Relaxed structures from a DFT study of Mo (Im-3m); in biaxial tension in (110)

They can include metastable forms, forms that only their symmetry keeps from distorting, and reference structures, such as a clean host or a free molecule. Many lattices were held, and may come from another functional.

The crystal (Mo), relaxed in r2SCAN with its biaxial tensile strain held at 0.8% and its other strains free:
{"group": "Fmmm", "cell": {"a": 3.177, "b": 4.424, "c": 4.492}, "sites": [["Mo", "4a", 0, 0, 0]]}

The crystal (Mo), relaxed in r2SCAN with its biaxial tensile strain held at 2% and its other strains free:
{"group": "Fmmm", "cell": {"a": 3.214, "b": 4.378, "c": 4.546}, "sites": [["Mo", "4a", 0, 0, 0]]}

The crystal (Mo), relaxed in r2SCAN with its biaxial tensile strain held at 4% and its other strains free:
{"group": "Fmmm", "cell": {"a": 3.277, "b": 4.298, "c": 4.635}, "sites": [["Mo", "4a", 0, 0, 0]]}

The crystal (Mo), relaxed in r2SCAN with its biaxial tensile strain held at 6% and its other strains free:
{"group": "Fmmm", "cell": {"a": 3.34, "b": 4.217, "c": 4.724}, "sites": [["Mo", "4a", 0, 0, 0]]}

The crystal (Mo), relaxed in r2SCAN with its biaxial tensile strain held at 8% and its other strains free:
{"group": "Fmmm", "cell": {"a": 3.404, "b": 4.126, "c": 4.813}, "sites": [["Mo", "4a", 0, 0, 0]]}

The crystal (Mo), relaxed in r2SCAN with its biaxial tensile strain held at 10% and its other strains free:
{"group": "Fmmm", "cell": {"a": 3.467, "b": 4.02, "c": 4.902}, "sites": [["Mo", "4a", 0, 0, 0]]}

The crystal (Mo), relaxed in r2SCAN with its biaxial tensile strain held at 12% and its other strains free:
{"group": "Fmmm", "cell": {"a": 3.53, "b": 3.885, "c": 4.992}, "sites": [["Mo", "4a", 0, 0, 0]]}

The crystal (Mo), relaxed in r2SCAN with its biaxial tensile strain held at 11% and its other strains free:
{"group": "Fmmm", "cell": {"a": 3.498, "b": 3.955, "c": 4.947}, "sites": [["Mo", "4a", 0, 0, 0]]}

The crystal (Mo), relaxed in r2SCAN with its biaxial tensile strain held at 9.44% and its other strains free:
{"group": "Fmmm", "cell": {"a": 3.449, "b": 4.052, "c": 4.877}, "sites": [["Mo", "4a", 0, 0, 0]]}

The crystal (Mo), relaxed in PBEsol with its biaxial tensile strain held at 0.8% and its other strains free:
{"group": "Fmmm", "cell": {"a": 3.155, "b": 4.396, "c": 4.462}, "sites": [["Mo", "4a", 0, 0, 0]]}

The crystal (Mo), relaxed in PBEsol with its biaxial tensile strain held at 2% and its other strains free:
{"group": "Fmmm", "cell": {"a": 3.193, "b": 4.348, "c": 4.516}, "sites": [["Mo", "4a", 0, 0, 0]]}

The crystal (Mo), relaxed in PBEsol with its biaxial tensile strain held at 4% and its other strains free:
{"group": "Fmmm", "cell": {"a": 3.256, "b": 4.268, "c": 4.604}, "sites": [["Mo", "4a", 0, 0, 0]]}

The crystal (Mo), relaxed in PBEsol with its biaxial tensile strain held at 6% and its other strains free:
{"group": "Fmmm", "cell": {"a": 3.318, "b": 4.187, "c": 4.693}, "sites": [["Mo", "4a", 0, 0, 0]]}

The crystal (Mo), relaxed in PBEsol with its biaxial tensile strain held at 8% and its other strains free:
{"group": "Fmmm", "cell": {"a": 3.381, "b": 4.099, "c": 4.781}, "sites": [["Mo", "4a", 0, 0, 0]]}

The crystal (Mo), relaxed in PBEsol with its biaxial tensile strain held at 12% and its other strains free:
{"group": "Fmmm", "cell": {"a": 3.506, "b": 3.866, "c": 4.958}, "sites": [["Mo", "4a", 0, 0, 0]]}

The crystal (Mo), relaxed in PBEsol with its biaxial tensile strain held at 11% and its other strains free:
{"group": "Fmmm", "cell": {"a": 3.475, "b": 3.934, "c": 4.914}, "sites": [["Mo", "4a", 0, 0, 0]]}

The crystal (Mo), relaxed in PBEsol with its biaxial tensile strain held at 10% and its other strains free:
{"group": "Fmmm", "cell": {"a": 3.443, "b": 3.995, "c": 4.87}, "sites": [["Mo", "4a", 0, 0, 0]]}

The crystal (Mo), relaxed in PBEsol with its biaxial tensile strain held at 9% and its other strains free:
{"group": "Fmmm", "cell": {"a": 3.412, "b": 4.05, "c": 4.826}, "sites": [["Mo", "4a", 0, 0, 0]]}

The crystal (Mo), relaxed in RPBE with its biaxial tensile strain held at 0.8% and its other strains free:
{"group": "Fmmm", "cell": {"a": 3.201, "b": 4.459, "c": 4.527}, "sites": [["Mo", "4a", 0, 0, 0]]}

The crystal (Mo), relaxed in RPBE with its biaxial tensile strain held at 2% and its other strains free:
{"group": "Fmmm", "cell": {"a": 3.239, "b": 4.412, "c": 4.581}, "sites": [["Mo", "4a", 0, 0, 0]]}

The crystal (Mo), relaxed in RPBE with its biaxial tensile strain held at 4% and its other strains free:
{"group": "Fmmm", "cell": {"a": 3.303, "b": 4.332, "c": 4.671}, "sites": [["Mo", "4a", 0, 0, 0]]}

The crystal (Mo), relaxed in RPBE with its biaxial tensile strain held at 6% and its other strains free:
{"group": "Fmmm", "cell": {"a": 3.366, "b": 4.251, "c": 4.76}, "sites": [["Mo", "4a", 0, 0, 0]]}

The crystal (Mo), relaxed in RPBE with its biaxial tensile strain held at 8% and its other strains free:
{"group": "Fmmm", "cell": {"a": 3.43, "b": 4.162, "c": 4.85}, "sites": [["Mo", "4a", 0, 0, 0]]}

The crystal (Mo), relaxed in RPBE with its biaxial tensile strain held at 12% and its other strains free:
{"group": "Fmmm", "cell": {"a": 3.557, "b": 3.93, "c": 5.03}, "sites": [["Mo", "4a", 0, 0, 0]]}

The crystal (Mo), relaxed in RPBE with its biaxial tensile strain held at 11% and its other strains free:
{"group": "Fmmm", "cell": {"a": 3.525, "b": 3.997, "c": 4.985}, "sites": [["Mo", "4a", 0, 0, 0]]}

The crystal (Mo), relaxed in RPBE with its biaxial tensile strain held at 10% and its other strains free:
{"group": "Fmmm", "cell": {"a": 3.493, "b": 4.059, "c": 4.94}, "sites": [["Mo", "4a", 0, 0, 0]]}

The crystal (Mo), relaxed in RPBE with its biaxial tensile strain held at 9% and its other strains free:
{"group": "Fmmm", "cell": {"a": 3.461, "b": 4.114, "c": 4.895}, "sites": [["Mo", "4a", 0, 0, 0]]}
